Relaxed structures: Fm-3m RbI(110) on P3221 SiO2(10-10)

2 cells of RbI(110) on 3 of SiO2(10-10), with [1-10] along [0001]; the film is strained by +4.1% and −0.1% in the plane and −2.7% along its normal. The learned potential PET-MAD placed the film on the substrate, for up to three pairs of terminations. DFT then relaxed up to 6 Å on each side of the interface, with the rest of the substrate held and the rest of the film rigid, and the same atoms of each slab alone.

The interface (14 I, 90 O, 14 Rb and 45 Si atoms), relaxed in r2SCAN+rVV10:
163
Lattice="0 5.3827 0 -14.622 0 0 0 0 51.2" pbc="T T F"
O -10.149 4.505 6.824
O -5.275 4.505 6.824
O -0.401 4.505 6.824
Si -9.779 3.753 8.075
Si -4.905 3.753 8.075
Si -0.031 3.753 8.075
O -10.487 2.419 8.617
O -5.613 2.419 8.617
O -0.739 2.419 8.617
O -13.547 4.196 9.171
O -8.673 4.196 9.171
O -3.799 4.196 9.171
O -12.494 1.178 9.761
O -7.62 1.178 9.761
O -2.746 1.178 9.761
Si -11.027 1.794 10.006
Si -6.153 1.794 10.006
Si -1.279 1.794 10.006
Si -13.462 5.38 10.282
Si -8.588 5.38 10.282
Si -3.714 5.38 10.282
O -10.067 0.599 10.513
O -5.193 0.599 10.513
O -0.319 0.599 10.513
O -11.06 2.972 11.109
O -6.186 2.972 11.109
O -1.312 2.972 11.109
O -12.926 4.76 11.666
O -8.052 4.76 11.666
O -3.178 4.76 11.666
Si -12.003 3.579 12.269
Si -7.129 3.579 12.269
Si -2.255 3.579 12.269
O -12.946 2.396 12.833
O -8.072 2.396 12.833
O -3.198 2.396 12.833
O -11.078 4.193 13.434
O -6.204 4.193 13.434
O -1.33 4.193 13.434
O -10.093 1.19 14.002
O -5.219 1.19 14.002
O -0.345 1.19 14.002
Si -13.49 1.794 14.228
Si -8.616 1.794 14.228
Si -3.742 1.794 14.228
Si -11.053 0 14.528
Si -6.179 0 14.528
Si -1.305 0 14.528
O -12.53 0.604 14.754
O -7.656 0.604 14.754
O -2.782 0.604 14.754
O -13.515 2.984 15.322
O -8.641 2.984 15.322
O -3.767 2.984 15.322
O -10.51 4.779 15.92
O -5.636 4.779 15.92
O -0.762 4.779 15.92
Si -14.449 3.588 16.489
Si -9.575 3.588 16.489
Si -4.701 3.588 16.489
O -10.51 2.398 17.057
O -5.636 2.398 17.057
O -0.762 2.398 17.057
O -13.515 4.193 17.655
O -8.641 4.193 17.655
O -3.767 4.193 17.655
O -12.53 1.19 18.223
O -7.656 1.19 18.223
O -2.782 1.19 18.223
Si -11.053 1.794 18.449
Si -6.179 1.794 18.449
Si -1.305 1.794 18.449
Si -13.49 0 18.749
Si -8.616 0 18.749
Si -3.742 0 18.749
O -10.093 0.604 18.975
O -5.219 0.604 18.975
O -0.345 0.604 18.975
O -11.078 2.984 19.543
O -6.204 2.984 19.543
O -1.33 2.984 19.543
O -12.947 4.779 20.141
O -8.073 4.779 20.141
O -3.199 4.779 20.141
Si -12.012 3.588 20.71
Si -7.138 3.588 20.71
Si -2.264 3.588 20.71
O -12.947 2.398 21.278
O -8.073 2.398 21.278
O -3.199 2.398 21.278
O -11.078 4.193 21.876
O -6.204 4.193 21.876
O -1.33 4.193 21.876
O -10.093 1.19 22.444
O -5.219 1.19 22.444
O -0.345 1.19 22.444
Si -13.49 1.794 22.67
Si -8.616 1.794 22.67
Si -3.742 1.794 22.67
Si -11.075 0.028 22.921
Si -6.164 5.377 22.98
Si -1.279 5.35 23.008
O -12.55 0.584 23.137
O -7.645 0.614 23.212
O -2.756 0.611 23.209
O -13.54 2.936 23.743
O -3.804 2.932 23.83
O -8.615 3.007 23.807
O -10.437 4.958 24.304
O -0.781 4.628 24.397
O -5.595 4.795 24.369
Si -9.548 3.779 24.891
Si -14.236 3.642 24.993
Si -4.603 3.691 25.021
O -10.632 2.666 25.368
O -12.98 4.569 25.422
O -5.498 2.668 25.886
O -3.489 4.442 25.95
O -14.57 2.542 26.152
O -8.854 4.567 26.162
O -1.818 0.975 26.877
Si -10.933 2.282 26.897
Si -12.61 4.947 26.914
O -6.987 0.76 27.008
Si -3.141 0.112 27.12
O -11.734 0.904 27.055
Si -8.526 0.403 27.197
Si -5.79 1.899 27.308
Si -0.332 1.491 27.42
O -9.42 1.772 27.363
O -14.048 0.043 27.514
O -4.439 0.952 27.516
O -11.77 3.603 27.53
O -6.146 2.723 28.573
O -0.21 2.106 28.852
I -2.577 4.185 29.163
I -9.181 4.778 29.427
Rb -5.769 4.976 29.836
Rb -13.571 4.283 30.018
Rb -1.237 1.665 31.455
Rb -8.325 2.058 31.805
I -11.98 1.814 31.895
I -4.727 2.049 32.112
Rb -11.851 4.652 34.319
I -8.196 4.652 34.319
Rb -4.54 4.652 34.319
I -0.885 4.652 34.319
I -11.851 1.961 36.835
Rb -8.196 1.961 36.835
I -4.54 1.961 36.835
Rb -0.885 1.961 36.835
Rb -11.851 4.652 39.351
I -8.196 4.652 39.351
Rb -4.54 4.652 39.351
I -0.885 4.652 39.351
I -11.847 1.963 41.917
Rb -8.189 1.961 41.911
I -4.536 1.963 41.917
Rb -0.878 1.961 41.911
Rb -11.852 4.651 44.269
I -8.198 4.659 44.344
Rb -4.541 4.651 44.269
I -0.887 4.659 44.344

The strained slab of Fm-3m RbI(110) alone (14 I and 14 Rb atoms), relaxed in r2SCAN+rVV10:
28
Lattice="0 5.3827 0 -14.622 0 0 0 0 28.8" pbc="T T F"
I -8.212 4.661 6.886
I -0.899 4.66 6.896
Rb -11.862 4.655 6.969
Rb -4.551 4.655 6.976
I -11.864 1.965 9.335
Rb -8.207 1.961 9.313
I -4.553 1.971 9.335
Rb -0.888 1.965 9.319
Rb -11.874 4.657 11.89
I -8.218 4.657 11.89
Rb -4.563 4.657 11.89
I -0.907 4.657 11.89
I -11.874 1.965 14.405
Rb -8.218 1.965 14.405
I -4.563 1.965 14.405
Rb -0.907 1.965 14.405
Rb -11.874 4.657 16.921
I -8.218 4.657 16.921
Rb -4.563 4.657 16.921
I -0.907 4.657 16.921
I -11.87 1.968 19.487
Rb -8.212 1.965 19.481
I -4.559 1.968 19.487
Rb -0.901 1.965 19.481
Rb -11.874 4.655 21.839
Rb -4.563 4.655 21.839
I -8.22 4.664 21.914
I -0.909 4.664 21.914

The interface (14 I, 90 O, 14 Rb and 45 Si atoms), relaxed in r2SCAN+rVV10:
163
Lattice="0 5.3827 0 -14.622 0 0 0 0 50.4" pbc="T T F"
O -13.638 3.945 6.598
O -8.764 3.945 6.598
O -3.89 3.945 6.598
O -11.87 0.761 6.837
O -6.996 0.761 6.837
O -2.122 0.761 6.837
Si -13.154 5.165 7.388
Si -8.28 5.165 7.388
Si -3.406 5.165 7.388
Si -10.784 1.584 7.605
Si -5.91 1.584 7.605
Si -1.036 1.584 7.605
O -14.216 1.032 7.694
O -9.342 1.032 7.694
O -4.468 1.032 7.694
O -11.064 2.802 8.55
O -6.19 2.802 8.55
O -1.316 2.802 8.55
O -12.652 4.863 8.952
O -7.778 4.863 8.952
O -2.904 4.863 8.952
Si -11.986 3.586 9.647
Si -7.112 3.586 9.647
Si -2.238 3.586 9.647
O -12.996 2.469 10.222
O -8.122 2.469 10.222
O -3.248 2.469 10.222
O -11.05 4.16 10.833
O -6.176 4.16 10.833
O -1.302 4.16 10.833
O -10.09 1.18 11.357
O -5.216 1.18 11.357
O -0.342 1.18 11.357
Si -13.493 1.802 11.602
Si -8.619 1.802 11.602
Si -3.745 1.802 11.602
Si -11.053 0 11.902
Si -6.179 0 11.902
Si -1.305 0 11.902
O -12.53 0.604 12.128
O -7.656 0.604 12.128
O -2.782 0.604 12.128
O -13.515 2.984 12.697
O -8.641 2.984 12.697
O -3.767 2.984 12.697
O -10.51 4.779 13.295
O -5.636 4.779 13.295
O -0.762 4.779 13.295
Si -14.449 3.588 13.863
Si -9.575 3.588 13.863
Si -4.701 3.588 13.863
O -10.51 2.398 14.431
O -5.636 2.398 14.431
O -0.762 2.398 14.431
O -13.515 4.193 15.029
O -8.641 4.193 15.029
O -3.767 4.193 15.029
O -12.53 1.19 15.598
O -7.656 1.19 15.598
O -2.782 1.19 15.598
Si -11.053 1.794 15.823
Si -6.179 1.794 15.823
Si -1.305 1.794 15.823
Si -13.49 0 16.123
Si -8.616 0 16.123
Si -3.742 0 16.123
O -10.093 0.604 16.349
O -5.219 0.604 16.349
O -0.345 0.604 16.349
O -11.078 2.984 16.918
O -6.204 2.984 16.918
O -1.33 2.984 16.918
O -12.947 4.779 17.516
O -8.073 4.779 17.516
O -3.199 4.779 17.516
Si -12.012 3.588 18.084
Si -7.138 3.588 18.084
Si -2.264 3.588 18.084
O -12.947 2.398 18.652
O -8.073 2.398 18.652
O -3.199 2.398 18.652
O -11.078 4.193 19.25
O -6.204 4.193 19.25
O -1.33 4.193 19.25
O -10.093 1.19 19.819
O -5.219 1.19 19.819
O -0.345 1.19 19.819
Si -13.49 1.794 20.044
Si -8.616 1.794 20.044
Si -3.742 1.794 20.044
Si -11.053 0 20.344
Si -6.179 0 20.344
Si -1.305 0 20.344
O -12.53 0.604 20.57
O -7.656 0.604 20.57
O -2.782 0.604 20.57
O -13.515 2.984 21.139
O -8.641 2.984 21.139
O -3.767 2.984 21.139
O -5.7 4.704 21.727
O -10.506 4.802 21.738
O -0.751 4.772 21.738
Si -14.444 3.576 22.304
Si -9.576 3.603 22.286
Si -4.685 3.595 22.339
O -5.487 2.265 22.901
O -10.533 2.45 22.868
O -0.731 2.362 22.857
O -8.616 4.227 23.421
O -13.499 4.131 23.487
O -3.971 4.288 23.585
O -2.656 0.909 23.812
O -7.803 1.352 23.8
O -12.567 1.184 23.875
Si -1.282 1.653 24.184
Si -11.123 1.803 24.217
Si -6.319 1.831 24.195
Si -8.674 0.114 24.408
Si -13.417 5.361 24.526
Si -3.8 0.179 24.736
O -10.168 0.586 24.693
O -5.616 0.362 24.817
O -0.276 0.555 24.82
O -1.527 2.779 25.342
O -6.351 3.044 25.257
O -11.178 2.893 25.392
O -3.878 1.696 25.786
O -7.942 5.083 25.783
Si -6.423 4.536 25.948
O -12.766 4.865 25.913
O -3.384 4.526 25.951
Si -2.949 2.971 26.095
Si -12.185 3.457 26.547
O -13.254 2.554 27.197
O -5.856 4.61 27.375
Rb -14.547 0.334 27.922
Rb -6.191 1.904 28.184
I -10.511 4.197 28.313
I -2.5 2.923 28.573
Rb -10.906 1.193 31.069
Rb -3.541 0.691 31.41
I -14.554 0.8 31.433
I -7.198 0.782 31.377
Rb -14.512 3.497 33.797
I -10.857 3.497 33.797
Rb -7.201 3.497 33.797
I -3.546 3.497 33.797
I -14.512 0.805 36.313
Rb -10.857 0.805 36.313
I -7.201 0.805 36.313
Rb -3.546 0.805 36.313
Rb -14.512 3.497 38.829
I -10.857 3.497 38.829
Rb -7.201 3.497 38.829
I -3.546 3.497 38.829
I -14.508 0.807 41.395
Rb -10.85 0.805 41.389
I -7.197 0.807 41.395
Rb -3.539 0.805 41.389
Rb -14.513 3.495 43.747
Rb -7.202 3.495 43.747
I -10.858 3.503 43.822
I -3.548 3.503 43.822
